Relaxed structures: Pnma LaBO3(100) on Pnma Sr2Si(001)

1 cell of LaBO3(100) on 1 of Sr2Si(001), with [010] along [010]; the film is strained by +0.2% and −1.8% in the plane and +1.2% along its normal. The learned potential PET-MAD placed the film on the substrate, for up to three pairs of terminations. DFT then relaxed up to 6 Å on each side of the interface, with the rest of the substrate held and the rest of the film rigid, and the same atoms of each slab alone.

The interface (14 B, 14 La, 42 O, 10 Si and 20 Sr atoms), relaxed in r2SCAN+rVV10:
100
Lattice="5.1204 0 0 0 8.0908 0 0 0 57.6" pbc="T T F"
Sr 3.841 3.73 7.088
Sr 1.273 7.057 7.72
Si 1.279 2.076 7.869
Sr 3.838 1.156 9.456
Si 3.834 6.065 9.509
Sr 1.278 4.011 10.3
Sr 1.283 8.001 11.752
Si 3.84 2.051 12.46
Sr 3.84 5.275 12.697
Sr 1.28 2.816 14.186
Si 1.28 6.04 14.423
Sr 3.84 0.155 15.118
Sr 3.84 4.2 16.545
Si 1.28 1.994 17.24
Sr 1.28 6.861 17.477
Sr 3.84 1.23 18.966
Si 3.84 6.096 19.203
Sr 1.28 3.891 19.898
Sr 1.28 7.936 21.325
Si 3.84 2.051 22.02
Sr 3.84 5.275 22.257
Sr 1.28 2.816 23.746
Si 1.28 6.04 23.983
Sr 3.842 0.132 24.666
Sr 3.85 4.148 26.096
Si 1.292 2.014 26.839
Sr 1.289 6.954 27.024
Sr 3.853 1.036 28.629
Si 3.852 6.038 28.671
Sr 1.295 4.218 29.265
O 3.871 1.454 31.038
B 3.863 2.817 31.104
O 2.674 3.498 31.185
O 5.045 3.508 31.194
La 3.859 5.677 31.846
La 1.299 1.612 32.051
O 1.305 5.537 32.743
B 1.302 6.893 32.879
O 0.116 7.588 32.89
O 2.485 7.593 32.889
O 2.679 2.361 33.943
O 5.047 2.36 33.945
B 3.863 3.07 33.912
O 3.864 4.429 33.999
La 3.862 0.237 34.833
La 1.304 4.304 34.908
O 1.304 0.383 35.757
O 0.121 6.414 35.837
O 2.487 6.414 35.837
B 1.304 7.114 35.855
B 3.864 2.845 36.832
O 2.676 3.54 36.848
O 5.052 3.54 36.848
O 3.864 1.488 36.933
La 3.865 5.666 37.769
La 1.303 1.621 37.864
O 1.302 5.533 38.701
B 1.304 6.89 38.801
O 0.117 7.587 38.786
O 2.493 7.583 38.783
O 2.676 2.367 39.792
O 5.051 2.369 39.791
B 3.863 3.063 39.772
O 3.862 4.42 39.865
La 3.863 0.243 40.709
La 1.304 4.288 40.8
O 1.302 0.375 41.645
O 0.116 6.412 41.718
O 2.492 6.416 41.723
B 1.303 7.109 41.74
B 3.864 2.845 42.709
O 2.676 3.54 42.725
O 5.052 3.54 42.725
O 3.864 1.488 42.81
La 3.865 5.666 43.647
La 1.303 1.621 43.742
O 1.302 5.533 44.578
B 1.304 6.89 44.678
O 0.117 7.587 44.663
O 2.493 7.583 44.66
O 2.68 2.378 45.674
O 5.048 2.381 45.673
B 3.863 3.081 45.657
O 3.861 4.44 45.751
La 3.863 0.255 46.561
La 1.305 4.307 46.733
O 1.303 0.391 47.472
O 0.115 6.426 47.573
O 2.493 6.427 47.57
B 1.304 7.107 47.602
O 3.869 1.518 48.638
B 3.865 2.893 48.614
O 2.673 3.563 48.667
O 5.052 3.571 48.669
La 1.297 1.518 49.47
La 3.862 5.843 49.593
O 2.477 7.688 50.335
O 1.314 5.597 50.414
O 0.13 7.681 50.354
B 1.306 6.949 50.458

The strained slab of Pnma LaBO3(100) alone (14 B, 14 La and 42 O atoms), relaxed in r2SCAN+rVV10:
70
Lattice="5.1204 0 0 0 8.0908 0 0 0 33.6" pbc="T T F"
O 3.921 1.57 7.116
B 3.894 2.921 7.091
O 2.713 3.641 7.195
O 5.056 3.673 7.203
La 1.314 1.817 7.964
La 3.875 5.574 8.078
O 1.328 5.583 8.903
B 1.319 6.958 8.927
O 0.125 7.624 8.882
O 2.504 7.64 8.87
O 2.69 2.408 9.983
O 5.069 2.407 9.982
B 3.88 3.086 9.968
O 3.881 4.459 10.104
La 3.877 0.284 10.827
La 1.319 4.327 11.005
O 1.318 0.418 11.788
O 0.133 6.451 11.883
O 2.503 6.451 11.88
B 1.318 7.15 11.893
B 3.878 2.86 12.88
O 2.69 3.556 12.896
O 5.066 3.555 12.896
O 3.878 1.503 12.98
La 3.879 5.681 13.817
La 1.317 1.636 13.912
O 1.316 5.548 14.749
B 1.318 6.906 14.848
O 0.131 7.602 14.834
O 2.506 7.599 14.831
O 2.69 2.382 15.839
O 5.065 2.384 15.839
B 3.877 3.078 15.819
O 3.876 4.436 15.912
La 3.877 0.259 16.757
La 1.318 4.304 16.848
O 1.315 0.391 17.693
O 0.13 6.427 17.766
O 2.506 6.431 17.77
B 1.317 7.124 17.788
B 3.878 2.86 18.757
O 2.69 3.556 18.773
O 5.066 3.555 18.773
O 3.878 1.503 18.858
La 3.879 5.681 19.694
La 1.317 1.636 19.789
O 1.316 5.548 20.626
B 1.318 6.906 20.726
O 0.131 7.602 20.711
O 2.506 7.599 20.708
O 2.694 2.394 21.721
O 5.062 2.396 21.721
B 3.877 3.097 21.704
O 3.874 4.456 21.799
La 3.877 0.271 22.609
La 1.318 4.322 22.78
O 1.317 0.406 23.52
O 0.129 6.442 23.621
O 2.506 6.442 23.618
B 1.318 7.122 23.649
O 3.883 1.534 24.685
B 3.878 2.908 24.662
O 2.687 3.578 24.715
O 5.066 3.586 24.717
La 1.311 1.533 25.518
La 3.875 5.858 25.641
O 0.143 7.697 26.402
O 2.491 7.703 26.382
O 1.327 5.612 26.462
B 1.319 6.965 26.506
